Relaxed structures from a DFT study of B on Ga's site at the I2 stacking fault on (0001) in GaN (P63mc)

They can include metastable forms and reference structures, such as a clean host or a free molecule. Learned potentials proposed many of the starting structures, and made any amorphous part.

A guest at one site (BGa119N120), relaxed in r2SCAN:
240
Lattice="9.551 -5.5143 0 0 11.0286 0 -1.5918 -0.9191 25.9299" pbc="T T T"
N 0 0 1.95
N 4.776 -2.757 1.951
N 7.959 -2.756 1.951
N 3.184 0 1.95
N 6.368 0.001 1.952
N 1.592 2.757 1.95
N 4.777 2.758 1.952
N 7.96 2.757 1.951
N 0 5.514 1.951
N 3.185 5.515 1.952
N 6.368 5.515 1.951
N 1.593 8.271 1.951
Ga 6.367 -3.676 2.596
Ga 1.592 -0.919 2.593
Ga 4.776 -0.919 2.594
Ga 7.96 -0.918 2.596
Ga 0 1.838 2.593
Ga 3.185 1.838 2.593
Ga 6.369 1.838 2.596
Ga 1.592 4.596 2.594
Ga 4.777 4.596 2.596
Ga 7.96 4.596 2.594
Ga 0 7.352 2.596
Ga 3.185 7.352 2.596
N 1.593 -0.919 4.547
N 4.775 -0.918 4.548
N 0 1.839 4.547
N 3.185 1.839 4.547
N 1.593 4.595 4.548
N 7.961 4.596 4.548
N 6.367 -3.676 4.552
N 7.959 -0.918 4.552
N 6.37 1.839 4.552
N 4.777 4.597 4.552
N 0 7.351 4.552
N 3.185 7.351 4.552
Ga 4.775 -2.754 5.195
Ga 7.96 -2.757 5.192
Ga 0.001 0.001 5.19
Ga 3.184 0.001 5.19
Ga 6.365 0 5.195
Ga 1.592 2.757 5.19
Ga 4.776 2.757 5.192
Ga 7.961 2.76 5.195
Ga 0.003 5.512 5.195
Ga 3.182 5.512 5.195
Ga 6.371 5.514 5.195
Ga 1.593 8.272 5.192
N 7.96 -2.757 7.145
N 0.005 0.003 7.143
N 3.18 0.003 7.143
N 1.593 2.753 7.143
N 4.776 2.757 7.145
N 1.593 8.272 7.145
N 4.772 -2.75 7.152
N 6.36 0 7.152
N 7.964 2.764 7.152
N 0.005 5.508 7.152
N 3.18 5.508 7.152
N 6.376 5.515 7.152
Ga 6.365 -3.672 7.786
Ga 1.593 -0.917 7.789
Ga 4.761 -0.91 7.805
Ga 7.955 -0.918 7.786
Ga 0.002 1.838 7.789
Ga 3.183 1.838 7.789
Ga 6.371 1.842 7.786
Ga 1.593 4.578 7.805
Ga 4.781 4.596 7.786
Ga 7.975 4.604 7.806
Ga 0.003 7.348 7.786
Ga 3.182 7.348 7.786
N 6.358 -3.666 9.738
N 1.593 -0.923 9.74
N 7.946 -0.915 9.738
N -0.003 1.841 9.74
N 3.188 1.841 9.74
N 6.378 1.849 9.738
N 4.79 4.599 9.738
N 0.005 7.339 9.738
N 3.181 7.339 9.738
N 4.74 -0.898 9.772
N 1.593 4.553 9.772
N 7.997 4.617 9.772
Ga 4.761 -2.75 10.378
Ga 7.953 -2.753 10.371
Ga 0.048 0.028 10.431
Ga 3.137 0.028 10.431
Ga 6.355 0.01 10.378
Ga 1.593 2.703 10.431
Ga 4.783 2.761 10.371
Ga 7.975 2.764 10.378
Ga -0.001 5.498 10.378
Ga 3.186 5.498 10.378
Ga 6.382 5.524 10.378
Ga 1.593 8.264 10.371
N 7.954 -2.753 12.321
N 4.741 -2.729 12.33
N 6.327 0.017 12.33
N 4.783 2.761 12.321
N 7.995 2.785 12.33
N 0.007 5.47 12.33
N 3.178 5.47 12.33
N 6.41 5.531 12.33
N 1.593 8.265 12.321
N 0.229 0.132 12.416
N 2.956 0.132 12.416
N 1.593 2.494 12.416
Ga 8.034 -4.584 12.966
Ga 3.138 -1.779 12.966
Ga 6.358 -1.832 12.96
B 1.592 0.919 12.968
Ga 4.702 0.93 12.966
Ga 7.96 0.919 12.961
Ga 0.028 3.607 12.966
Ga 3.157 3.607 12.966
Ga 6.378 3.682 12.96
Ga 1.593 6.422 12.96
Ga 4.776 6.434 12.961
Ga 0.047 9.249 12.966
N 1.593 0.919 14.635
N 7.965 -4.598 14.91
N 3.185 -1.832 14.91
N 6.37 -1.839 14.91
N 4.772 0.916 14.91
N 7.96 0.919 14.91
N 0.006 3.674 14.91
N 3.179 3.674 14.91
N 6.366 3.675 14.91
N 1.593 6.436 14.91
N 4.776 6.434 14.91
N 0 9.196 14.91
Ga 6.373 -3.678 15.547
Ga 1.593 -0.881 15.484
Ga 4.779 -0.92 15.55
Ga 7.964 -0.922 15.547
Ga 0.034 1.819 15.484
Ga 3.151 1.819 15.484
Ga 6.363 1.837 15.547
Ga 1.593 4.599 15.55
Ga 4.772 4.592 15.547
Ga 0.002 7.358 15.547
Ga 3.183 7.358 15.547
Ga 7.957 4.594 15.55
N 6.371 -3.677 17.499
N 1.592 -0.9 17.453
N 4.778 -0.92 17.498
N 7.962 -0.921 17.499
N 0.017 1.829 17.453
N 3.168 1.829 17.453
N 6.366 1.837 17.499
N 1.592 4.598 17.498
N 4.774 4.594 17.499
N 7.958 4.594 17.498
N 0.001 7.355 17.499
N 3.184 7.355 17.499
Ga 7.97 -4.593 18.123
Ga 3.177 -1.83 18.123
Ga 6.369 -1.838 18.14
Ga 1.593 0.919 18.135
Ga 4.766 0.921 18.123
Ga 7.96 0.919 18.139
Ga 0.004 3.667 18.123
Ga 3.181 3.667 18.123
Ga 6.367 3.676 18.14
Ga 1.593 6.435 18.14
Ga 4.776 6.434 18.139
Ga 0.008 9.198 18.123
N 7.964 -4.593 20.08
N 3.18 -1.835 20.08
N 6.367 -1.837 20.092
N 1.593 0.919 20.086
N 4.772 0.922 20.08
N 7.96 0.919 20.091
N 0.001 3.671 20.08
N 3.184 3.671 20.08
N 6.369 3.677 20.092
N 1.593 6.433 20.092
N 4.776 6.434 20.091
N 0.005 9.193 20.08
Ga 6.37 -3.677 20.729
Ga 1.593 -0.918 20.732
Ga 4.773 -0.917 20.726
Ga 7.962 -0.92 20.729
Ga 0.001 1.838 20.732
Ga 3.184 1.838 20.732
Ga 6.366 1.837 20.729
Ga 1.592 4.592 20.726
Ga 4.774 4.594 20.729
Ga 7.963 4.597 20.726
Ga 0.001 7.355 20.729
Ga 3.184 7.355 20.729
N 6.369 -3.677 22.684
N 1.593 -0.918 22.686
N 4.775 -0.918 22.682
N 7.961 -0.919 22.684
N 0.001 1.838 22.686
N 3.184 1.838 22.685
N 6.367 1.837 22.684
N 1.593 4.594 22.682
N 4.775 4.595 22.684
N 7.961 4.596 22.682
N 0 7.354 22.684
N 3.184 7.354 22.684
Ga 7.96 -4.595 23.328
Ga 3.185 -1.837 23.329
Ga 6.368 -1.838 23.326
Ga 1.593 0.919 23.33
Ga 4.776 0.919 23.329
Ga 7.96 0.919 23.327
Ga 0.001 3.677 23.329
Ga 3.184 3.676 23.329
Ga 6.368 3.676 23.326
Ga 1.592 6.433 23.326
Ga 4.776 6.434 23.327
Ga 0 9.191 23.328
N 7.96 -4.595 25.283
N 3.185 -1.838 25.283
N 6.368 -1.838 25.281
N 1.593 0.919 25.284
N 4.776 0.919 25.283
N 7.96 0.919 25.282
N 0.001 3.677 25.283
N 3.184 3.676 25.283
N 6.368 3.676 25.281
N 1.593 6.433 25.281
N 4.776 6.434 25.282
N 0.001 9.191 25.283
Ga 3.184 -3.676 25.926
Ga 6.367 -3.676 25.926
Ga -1.592 -0.919 25.925
Ga 1.593 -0.919 25.926
Ga 4.777 -0.919 25.927
Ga 0.001 1.838 25.926
Ga 3.185 1.839 25.927
Ga 6.368 1.838 25.926
Ga -1.592 4.596 25.926
Ga 1.593 4.596 25.927
Ga 4.776 4.596 25.926
Ga 0.001 7.352 25.926

A guest at one site (BGa119N120), relaxed in r2SCAN:
240
Lattice="9.551 -5.5143 0 0 11.0286 0 -1.5918 -0.9191 25.9299" pbc="T T T"
Ga 4.776 -2.757 0.006
Ga 7.958 -2.757 0.001
Ga 0 0 0
Ga 3.185 0 0.002
Ga 6.367 0 0.005
Ga 1.593 2.758 0.002
Ga 4.776 2.757 0.006
Ga 7.959 2.756 0.001
Ga 0 5.514 0.006
Ga 3.184 5.514 0.005
Ga 6.366 5.515 0.001
Ga 1.592 8.27 0.001
N 4.775 -2.757 1.962
N 7.957 -2.757 1.955
N 0 0 1.953
N 3.185 0.001 1.956
N 6.367 0 1.961
N 1.594 2.757 1.956
N 4.776 2.757 1.962
N 7.96 2.755 1.955
N 0 5.514 1.962
N 3.184 5.514 1.961
N 6.366 5.515 1.955
N 1.591 8.269 1.955
Ga 6.369 -3.677 2.605
Ga 1.593 -0.92 2.593
Ga 4.774 -0.918 2.604
Ga 7.959 -0.921 2.604
Ga 0 1.84 2.593
Ga 3.182 1.837 2.605
Ga 6.369 1.838 2.604
Ga 1.592 4.593 2.604
Ga 4.777 4.597 2.604
Ga 7.958 4.594 2.593
Ga 0 7.354 2.605
Ga 3.182 7.353 2.604
N 1.593 -0.92 4.543
N 0 1.839 4.543
N 7.958 4.594 4.543
N 6.371 -3.679 4.562
N 4.772 -0.916 4.56
N 7.959 -0.924 4.56
N 3.18 1.836 4.562
N 6.372 1.84 4.56
N 1.593 4.59 4.56
N 4.779 4.598 4.56
N 0 7.357 4.562
N 3.179 7.354 4.56
Ga 4.776 -2.758 5.195
Ga 7.968 -2.764 5.207
Ga 0 0 5.172
Ga 3.174 -0.004 5.207
Ga 6.367 0 5.2
Ga 1.583 2.75 5.207
Ga 4.775 2.757 5.195
Ga 7.961 2.767 5.207
Ga 0 5.515 5.195
Ga 3.184 5.514 5.2
Ga 6.377 5.51 5.207
Ga 1.59 8.282 5.207
N 4.776 -2.758 7.147
N 0 0 7.104
N 4.775 2.757 7.147
N 0 5.515 7.147
N 7.977 -2.774 7.167
N 3.161 -0.008 7.167
N 6.367 0 7.156
N 1.574 2.741 7.167
N 7.964 2.781 7.167
N 3.184 5.514 7.156
N 6.39 5.507 7.167
N 1.587 8.295 7.167
Ga 6.367 -3.676 7.788
Ga 1.543 -0.891 7.834
Ga 4.765 -0.917 7.788
Ga 7.963 -0.93 7.788
Ga 0 1.782 7.834
Ga 3.184 1.838 7.788
Ga 6.374 1.846 7.788
Ga 1.588 4.585 7.788
Ga 4.787 4.597 7.788
Ga 8.008 4.623 7.834
Ga 0 7.352 7.788
Ga 3.177 7.361 7.788
N 6.361 -3.672 9.735
N 7.969 -0.962 9.738
N 4.733 -0.906 9.738
N 3.191 1.842 9.735
N 6.4 1.868 9.738
N 1.582 4.552 9.738
N 4.818 4.608 9.738
N 0 7.344 9.735
N 3.151 7.382 9.738
N 1.362 -0.786 9.817
N 0 1.573 9.817
N 8.189 4.728 9.817
Ga 4.767 -2.752 10.371
Ga 7.988 -2.826 10.37
B 0 0 10.371
Ga 3.11 0.009 10.37
Ga 6.367 0 10.363
Ga 1.563 2.689 10.37
Ga 4.784 2.762 10.371
Ga 8.004 2.816 10.37
Ga 0 5.504 10.371
Ga 3.184 5.514 10.363
Ga 6.441 5.523 10.37
Ga 1.547 8.33 10.37
N 0 0 12.036
N 4.779 -2.759 12.32
N 7.966 -2.759 12.314
N 3.178 -0.006 12.314
N 6.367 0 12.313
N 1.585 2.755 12.314
N 4.772 2.755 12.32
N 7.957 2.764 12.314
N 0 5.518 12.32
N 3.184 5.514 12.313
N 6.373 5.509 12.314
N 1.594 8.279 12.314
Ga 7.992 -4.614 12.885
Ga 1.559 0.9 12.885
Ga 0 9.228 12.885
Ga 3.187 -1.84 12.958
Ga 6.374 -1.841 12.951
Ga 4.77 0.914 12.951
Ga 7.958 0.926 12.951
Ga 0 3.68 12.958
Ga 3.177 3.673 12.951
Ga 6.364 3.674 12.958
Ga 1.593 6.44 12.951
Ga 4.781 6.429 12.951
N 7.978 -4.606 14.856
N 3.187 -1.84 14.908
N 6.373 -1.839 14.904
N 1.573 0.908 14.856
N 4.772 0.915 14.904
N 7.957 0.924 14.904
N 0 3.679 14.908
N 3.178 3.675 14.904
N 6.364 3.674 14.908
N 1.594 6.439 14.904
N 4.779 6.429 14.904
N 0 9.212 14.856
Ga 6.382 -3.685 15.527
Ga 1.59 -0.918 15.532
Ga 4.779 -0.923 15.549
Ga 7.961 -0.915 15.549
Ga 0 1.835 15.532
Ga 3.169 1.829 15.527
Ga 6.362 1.837 15.549
Ga 1.59 4.6 15.549
Ga 4.772 4.591 15.549
Ga 7.961 4.596 15.532
Ga 0 7.369 15.527
Ga 3.189 7.351 15.549
N 6.374 -3.68 17.486
N 1.591 -0.919 17.488
N 4.777 -0.921 17.501
N 7.96 -0.917 17.501
N 0 1.837 17.488
N 3.177 1.834 17.486
N 6.365 1.838 17.501
N 1.591 4.597 17.501
N 4.774 4.593 17.501
N 7.96 4.596 17.488
N 0 7.36 17.486
N 3.186 7.352 17.501
Ga 7.962 -4.597 18.137
Ga 3.182 -1.837 18.138
Ga 6.369 -1.842 18.137
Ga 1.589 0.917 18.137
Ga 4.772 0.919 18.137
Ga 7.961 0.922 18.137
Ga 0 3.674 18.138
Ga 3.181 3.673 18.137
Ga 6.369 3.677 18.138
Ga 1.59 6.437 18.137
Ga 4.779 6.433 18.137
Ga 0 9.193 18.137
N 7.96 -4.596 20.092
N 3.182 -1.838 20.093
N 6.368 -1.84 20.092
N 1.591 0.919 20.092
N 4.774 0.919 20.092
N 7.96 0.92 20.092
N 0 3.675 20.093
N 3.183 3.675 20.092
N 6.368 3.677 20.093
N 1.591 6.434 20.092
N 4.777 6.434 20.092
N 0 9.191 20.092
Ga 6.368 -3.677 20.737
Ga 1.592 -0.919 20.737
Ga 4.775 -0.919 20.735
Ga 7.959 -0.919 20.735
Ga 0 1.838 20.737
Ga 3.183 1.838 20.737
Ga 6.367 1.838 20.735
Ga 1.592 4.595 20.735
Ga 4.775 4.595 20.735
Ga 7.959 4.595 20.737
Ga 0 7.353 20.737
Ga 3.184 7.352 20.735
N 6.367 -3.676 22.692
N 1.592 -0.919 22.691
N 4.776 -0.919 22.69
N 7.959 -0.919 22.69
N 0 1.838 22.691
N 3.183 1.838 22.691
N 6.367 1.837 22.69
N 1.592 4.595 22.69
N 4.775 4.595 22.69
N 7.959 4.595 22.691
N 0 7.352 22.691
N 3.184 7.352 22.69
Ga 7.959 -4.595 23.335
Ga 3.184 -1.839 23.335
Ga 6.368 -1.838 23.335
Ga 1.592 0.919 23.335
Ga 4.775 0.919 23.335
Ga 7.959 0.918 23.334
Ga 0 3.677 23.335
Ga 3.183 3.676 23.335
Ga 6.367 3.676 23.333
Ga 1.592 6.433 23.335
Ga 4.775 6.433 23.334
Ga 0 9.19 23.335
N 7.959 -4.595 25.289
N 3.184 -1.839 25.29
N 6.367 -1.837 25.29
N 1.593 0.919 25.289
N 4.775 0.918 25.29
N 7.959 0.918 25.288
N 0 3.677 25.29
N 3.183 3.676 25.29
N 6.367 3.676 25.288
N 1.593 6.433 25.29
N 4.775 6.434 25.288
N 0.001 9.19 25.289

A guest at one site (BGa119N120), relaxed in r2SCAN:
240
Lattice="9.551 -5.5143 0 0 11.0286 0 -1.5918 -0.9191 25.9299" pbc="T T T"
N 4.776 -2.757 1.944
N 7.96 -2.757 1.944
N 0.001 0 1.944
N 3.184 0 1.945
N 6.368 0 1.945
N 1.593 2.757 1.945
N 4.776 2.757 1.946
N 7.96 2.757 1.945
N 0.001 5.514 1.944
N 3.184 5.514 1.945
N 6.368 5.514 1.945
N 1.592 8.271 1.944
Ga 6.368 -3.676 2.589
Ga 1.592 -0.919 2.588
Ga 4.776 -0.919 2.588
Ga 7.96 -0.919 2.588
Ga 0 1.838 2.588
Ga 3.184 1.838 2.589
Ga 6.368 1.838 2.589
Ga 1.592 4.595 2.588
Ga 4.776 4.595 2.589
Ga 7.96 4.595 2.588
Ga 0.001 7.352 2.589
Ga 3.184 7.352 2.588
N 6.368 -3.676 4.544
N 1.593 -0.919 4.543
N 4.776 -0.919 4.543
N 7.959 -0.919 4.542
N 0.001 1.838 4.543
N 3.184 1.838 4.544
N 6.368 1.838 4.544
N 1.592 4.595 4.543
N 4.777 4.595 4.544
N 7.961 4.596 4.543
N 0.001 7.352 4.544
N 3.184 7.352 4.542
Ga 4.775 -2.757 5.187
Ga 7.96 -2.756 5.187
Ga 0.001 0 5.186
Ga 3.184 0 5.187
Ga 6.367 0 5.186
Ga 1.592 2.757 5.187
Ga 4.776 2.757 5.187
Ga 7.96 2.758 5.187
Ga 0 5.514 5.187
Ga 3.184 5.514 5.186
Ga 6.369 5.514 5.187
Ga 1.593 8.271 5.187
N 4.774 -2.758 7.142
N 7.96 -2.755 7.142
N 0.003 0.001 7.14
N 3.184 0 7.142
N 6.366 0.001 7.14
N 1.592 2.757 7.142
N 4.776 2.757 7.142
N 7.959 2.759 7.142
N -0.001 5.513 7.142
N 3.184 5.512 7.14
N 6.37 5.513 7.142
N 1.595 8.271 7.142
Ga 6.368 -3.676 7.78
Ga 1.593 -0.919 7.786
Ga 4.776 -0.919 7.786
Ga 7.955 -0.916 7.787
Ga 0.001 1.839 7.786
Ga 3.184 1.838 7.785
Ga 6.368 1.839 7.786
Ga 1.592 4.595 7.786
Ga 4.776 4.595 7.786
Ga 7.965 4.598 7.787
Ga 3.184 7.347 7.787
Ga 0.001 7.352 7.78
N 6.368 -3.676 9.732
N 1.595 -0.921 9.741
N 4.774 -0.921 9.741
N 7.947 -0.912 9.745
N 0 1.841 9.741
N 3.184 1.838 9.739
N 6.369 1.841 9.741
N 1.589 4.594 9.741
N 4.779 4.594 9.741
N 7.973 4.603 9.745
N 3.184 7.338 9.745
N 0.001 7.352 9.732
Ga 4.775 -2.764 10.375
Ga 7.955 -2.753 10.375
Ga 0.015 0.008 10.396
Ga 3.184 0.001 10.383
Ga 6.353 0.008 10.396
Ga 1.593 2.757 10.383
Ga 4.776 2.757 10.383
Ga 7.965 2.761 10.375
Ga -0.005 5.517 10.375
Ga 3.184 5.497 10.396
Ga 6.374 5.517 10.375
Ga 1.593 8.265 10.375
N 4.774 -2.772 12.328
N 7.948 -2.748 12.328
N 3.184 -0.005 12.335
N 1.589 2.759 12.335
N 4.78 2.759 12.335
N 7.971 2.767 12.328
N -0.013 5.519 12.328
N 6.382 5.519 12.328
N 1.595 8.257 12.328
N 0.037 0.021 12.366
N 6.332 0.021 12.365
N 3.184 5.473 12.365
Ga 7.973 -4.585 12.974
Ga 3.184 -1.848 12.963
Ga 6.352 -1.831 12.974
Ga 1.639 0.946 13.028
Ga 4.73 0.946 13.028
Ga 7.946 0.929 12.974
Ga 3.184 3.623 13.028
Ga -0.008 3.681 12.963
Ga 6.377 3.681 12.963
Ga 1.59 6.416 12.974
Ga 4.778 6.416 12.974
Ga 0.016 9.197 12.974
N 8.003 -4.577 14.926
N 3.184 -1.85 14.911
N 6.33 -1.81 14.926
N 7.917 0.938 14.926
N -0.01 3.682 14.911
N 6.378 3.682 14.911
N 1.598 6.387 14.926
N 4.771 6.387 14.926
N 0.038 9.218 14.926
N 1.82 1.051 15.013
N 4.548 1.051 15.013
N 3.184 3.413 15.013
Ga 6.368 -3.676 15.558
Ga 1.644 -0.865 15.563
Ga 4.724 -0.865 15.563
Ga 7.946 -0.911 15.557
B 3.184 1.838 15.565
Ga 0.074 1.856 15.563
Ga 6.295 1.856 15.563
Ga 1.613 4.523 15.563
Ga 4.755 4.523 15.563
Ga 7.973 4.603 15.557
Ga 3.184 7.337 15.557
Ga 0 7.352 15.558
N 3.184 1.838 17.235
N 6.368 -3.676 17.505
N 1.599 -0.918 17.504
N 4.769 -0.918 17.504
N 7.956 -0.917 17.504
N 0.005 1.843 17.504
N 6.363 1.843 17.504
N 1.59 4.589 17.504
N 4.778 4.589 17.504
N 7.963 4.597 17.504
N 3.184 7.348 17.504
N 0 7.352 17.505
Ga 7.966 -4.593 18.139
Ga 3.184 -1.844 18.145
Ga 6.363 -1.834 18.139
Ga 1.625 0.938 18.074
Ga 4.743 0.938 18.074
Ga 7.954 0.922 18.139
Ga 3.184 3.638 18.074
Ga -0.004 3.679 18.145
Ga 6.373 3.679 18.145
Ga 1.593 6.427 18.139
Ga 4.775 6.427 18.139
Ga 0.006 9.194 18.139
N 1.609 0.928 20.045
N 4.76 0.928 20.045
N 3.184 3.657 20.045
N 7.962 -4.594 20.091
N 3.184 -1.841 20.092
N 6.366 -1.836 20.091
N 7.957 0.92 20.091
N -0.002 3.678 20.092
N 6.371 3.678 20.092
N 1.593 6.431 20.091
N 4.776 6.431 20.091
N 0.003 9.192 20.091
Ga 6.368 -3.676 20.731
Ga 1.595 -0.909 20.715
Ga 4.773 -0.909 20.715
Ga 7.958 -0.918 20.732
Ga 0.011 1.836 20.715
Ga 3.184 1.838 20.726
Ga 6.358 1.836 20.715
Ga 1.6 4.588 20.715
Ga 4.769 4.588 20.715
Ga 7.961 4.596 20.732
Ga 0.001 7.352 20.731
Ga 3.184 7.35 20.732
N 6.368 -3.676 22.684
N 1.593 -0.914 22.673
N 4.776 -0.914 22.673
N 7.96 -0.919 22.684
N 0.005 1.836 22.673
N 3.184 1.838 22.678
N 6.364 1.836 22.673
N 1.597 4.593 22.673
N 4.772 4.593 22.673
N 7.959 4.595 22.684
N 0.001 7.352 22.684
N 3.184 7.353 22.684
Ga 7.962 -4.594 23.322
Ga 3.184 -1.835 23.318
Ga 6.366 -1.837 23.322
Ga 1.593 0.919 23.324
Ga 4.775 0.919 23.324
Ga 7.957 0.92 23.322
Ga 0.003 3.675 23.318
Ga 3.184 3.675 23.324
Ga 6.365 3.675 23.318
Ga 1.593 6.431 23.322
Ga 4.776 6.431 23.322
Ga 0.003 9.192 23.322
N 7.961 -4.594 25.277
N 3.184 -1.837 25.274
N 6.367 -1.838 25.277
N 1.593 0.919 25.278
N 4.776 0.919 25.278
N 7.959 0.92 25.277
N 0.001 3.676 25.274
N 3.184 3.676 25.278
N 6.367 3.676 25.274
N 1.592 6.432 25.277
N 4.776 6.432 25.277
N 0.002 9.191 25.277
Ga 3.184 -3.676 25.918
Ga 6.368 -3.676 25.919
Ga -1.591 -0.919 25.918
Ga 1.593 -0.919 25.921
Ga 4.775 -0.919 25.921
Ga 0.001 1.839 25.921
Ga 3.184 1.838 25.922
Ga 6.368 1.839 25.921
Ga -1.591 4.595 25.918
Ga 1.592 4.595 25.921
Ga 4.776 4.595 25.921
Ga 0.001 7.352 25.919

A guest at one site (BGa119N120), relaxed in r2SCAN:
240
Lattice="9.551 -5.5143 0 0 11.0286 0 -1.5918 -0.9191 25.9299" pbc="T T T"
Ga 4.777 -2.756 0.011
Ga 7.961 -2.759 0.011
Ga 0.002 0 0.012
Ga 3.184 -0.002 0.001
Ga 6.366 0 0.012
Ga 1.591 2.757 0.001
Ga 4.777 2.757 0.001
Ga 7.958 2.755 0.011
Ga 0.002 5.513 0.011
Ga 3.184 5.512 0.012
Ga 6.365 5.513 0.011
Ga 1.591 8.273 0.011
N 4.777 -2.753 1.967
N 7.963 -2.761 1.967
N 0.004 0.001 1.969
N 3.184 -0.002 1.951
N 6.364 0.001 1.969
N 1.591 2.757 1.951
N 4.777 2.757 1.951
N 7.956 2.753 1.967
N 0.005 5.512 1.967
N 3.184 5.51 1.969
N 6.363 5.512 1.967
N 1.591 8.275 1.967
Ga 6.368 -3.677 2.607
Ga 1.601 -0.913 2.614
Ga 4.767 -0.913 2.614
Ga 7.96 -0.92 2.602
Ga 0.01 1.842 2.614
Ga 3.184 1.837 2.581
Ga 6.358 1.842 2.614
Ga 1.593 4.584 2.614
Ga 4.775 4.584 2.614
Ga 7.96 4.595 2.602
Ga 0 7.352 2.607
Ga 3.184 7.352 2.602
N 3.184 1.837 4.513
N 6.368 -3.677 4.563
N 1.61 -0.903 4.574
N 4.758 -0.903 4.574
N 7.961 -0.92 4.553
N 0.023 1.845 4.574
N 6.345 1.845 4.574
N 1.597 4.571 4.574
N 4.771 4.571 4.574
N 7.959 4.594 4.553
N 0 7.352 4.563
N 3.184 7.353 4.553
Ga 7.971 -2.76 5.196
Ga 4.772 -2.747 5.196
Ga -0.001 -0.002 5.192
Ga 6.369 -0.002 5.192
Ga 3.184 0.054 5.242
Ga 1.64 2.729 5.242
Ga 4.728 2.729 5.242
Ga 7.948 2.754 5.196
Ga 0.008 5.505 5.196
Ga 3.184 5.516 5.192
Ga 6.36 5.505 5.196
Ga 1.596 8.282 5.196
N 8.003 -2.773 7.146
N 4.767 -2.712 7.146
N -0.011 -0.007 7.137
N 6.38 -0.008 7.137
N 7.916 2.741 7.146
N 0.036 5.483 7.146
N 3.184 5.527 7.137
N 6.332 5.483 7.146
N 1.601 8.317 7.146
N 3.184 0.264 7.225
N 1.822 2.624 7.225
N 4.546 2.624 7.225
Ga 6.368 -3.677 7.772
Ga 7.972 -0.927 7.78
Ga 1.613 -0.848 7.779
Ga 4.755 -0.848 7.779
Ga 0.073 1.82 7.779
B 3.184 1.837 7.779
Ga 6.295 1.82 7.779
Ga 1.643 4.54 7.779
Ga 4.725 4.54 7.779
Ga 7.947 4.588 7.78
Ga 0 7.352 7.772
Ga 3.184 7.366 7.78
N 3.184 1.837 9.448
N 6.368 -3.677 9.72
N 1.59 -0.912 9.721
N 4.779 -0.912 9.721
N 7.964 -0.922 9.727
N 0.005 1.831 9.721
N 6.363 1.831 9.721
N 1.6 4.593 9.721
N 4.768 4.593 9.721
N 7.955 4.592 9.727
N 0 7.352 9.72
N 3.184 7.357 9.727
Ga 3.184 0.037 10.287
Ga 1.625 2.738 10.287
Ga 4.743 2.737 10.287
Ga 7.966 -2.763 10.355
Ga 4.777 -2.75 10.355
Ga -0.005 -0.004 10.363
Ga 6.373 -0.004 10.363
Ga 7.953 2.751 10.355
Ga 0.008 5.511 10.355
Ga 3.184 5.519 10.363
Ga 6.36 5.511 10.355
Ga 1.591 8.279 10.355
N 4.778 -2.752 12.309
N 7.964 -2.763 12.309
N -0.004 -0.003 12.314
N 3.184 0.021 12.26
N 6.372 -0.003 12.314
N 1.611 2.746 12.26
N 4.757 2.746 12.26
N 7.955 2.752 12.309
N 0.006 5.512 12.309
N 3.184 5.518 12.314
N 6.362 5.512 12.309
N 1.59 8.277 12.309
Ga 3.184 -1.821 12.929
Ga 1.594 0.92 12.934
Ga 4.774 0.92 12.934
Ga 0.015 3.667 12.929
Ga 3.184 3.673 12.934
Ga 6.353 3.667 12.929
Ga 7.955 -4.6 12.953
Ga 6.373 -1.84 12.953
Ga 7.964 0.915 12.953
Ga 1.593 6.438 12.953
Ga 4.775 6.438 12.953
Ga -0.005 9.188 12.953
N 7.957 -4.598 14.907
N 3.184 -1.83 14.89
N 6.37 -1.84 14.907
N 1.594 0.919 14.892
N 4.774 0.919 14.892
N 7.962 0.916 14.907
N 0.008 3.671 14.89
N 3.184 3.674 14.892
N 6.36 3.671 14.89
N 1.593 6.436 14.907
N 4.775 6.436 14.907
N -0.003 9.189 14.907
Ga 1.591 -0.917 15.544
Ga 4.777 -0.917 15.544
Ga 7.966 -0.923 15.545
Ga 0.002 1.835 15.544
Ga 3.184 1.837 15.542
Ga 6.366 1.835 15.544
Ga 1.595 4.594 15.544
Ga 4.773 4.594 15.544
Ga 7.953 4.591 15.545
Ga 3.184 7.359 15.545
Ga 6.367 -3.677 15.552
Ga 0 7.352 15.552
N 6.367 -3.677 17.505
N 1.592 -0.919 17.499
N 4.776 -0.919 17.499
N 7.962 -0.921 17.5
N 0.001 1.837 17.499
N 3.184 1.837 17.498
N 6.367 1.837 17.499
N 1.593 4.594 17.499
N 4.775 4.594 17.499
N 7.957 4.593 17.5
N 0 7.352 17.505
N 3.184 7.355 17.5
Ga 7.96 -4.597 18.143
Ga 3.184 -1.837 18.144
Ga 6.368 -1.838 18.143
Ga 1.592 0.919 18.143
Ga 4.775 0.919 18.143
Ga 7.959 0.917 18.143
Ga 0.002 3.675 18.144
Ga 3.184 3.675 18.143
Ga 6.366 3.675 18.144
Ga 1.593 6.433 18.143
Ga 4.775 6.433 18.143
Ga -0.001 9.191 18.143
N 7.959 -4.596 20.098
N 3.184 -1.839 20.098
N 6.368 -1.838 20.098
N 1.592 0.919 20.098
N 4.776 0.919 20.098
N 7.959 0.918 20.098
N 0 3.676 20.098
N 3.184 3.676 20.098
N 6.367 3.675 20.098
N 1.593 6.433 20.098
N 4.775 6.433 20.098
N 0 9.19 20.098
Ga 6.367 -3.677 20.741
Ga 1.592 -0.92 20.741
Ga 4.776 -0.92 20.741
Ga 7.959 -0.92 20.742
Ga 0 1.837 20.741
Ga 3.184 1.838 20.741
Ga 6.368 1.838 20.742
Ga 1.592 4.595 20.741
Ga 4.776 4.595 20.742
Ga 7.959 4.594 20.741
Ga 0 7.351 20.741
Ga 3.184 7.352 20.742
N 6.367 -3.676 22.697
N 1.592 -0.92 22.696
N 4.777 -0.92 22.696
N 7.959 -0.919 22.697
N 0 1.838 22.696
N 3.185 1.838 22.696
N 6.368 1.838 22.697
N 1.592 4.596 22.696
N 4.776 4.595 22.697
N 7.958 4.594 22.696
N 0 7.351 22.697
N 3.184 7.351 22.697
Ga 7.959 -4.597 23.338
Ga 3.185 -1.839 23.339
Ga 6.368 -1.839 23.343
Ga 1.592 0.918 23.337
Ga 4.777 0.918 23.339
Ga 7.96 0.918 23.342
Ga 0 3.677 23.339
Ga 3.184 3.677 23.339
Ga 6.368 3.676 23.343
Ga 1.592 6.433 23.343
Ga 4.776 6.433 23.342
Ga -0.001 9.189 23.338
N 7.958 -4.597 25.293
N 3.186 -1.839 25.293
N 6.368 -1.839 25.299
N 1.592 0.918 25.29
N 4.777 0.917 25.293
N 7.96 0.918 25.298
N 0.001 3.677 25.293
N 3.183 3.677 25.293
N 6.368 3.676 25.299
N 1.592 6.433 25.299
N 4.776 6.433 25.298
N -0.001 9.19 25.293
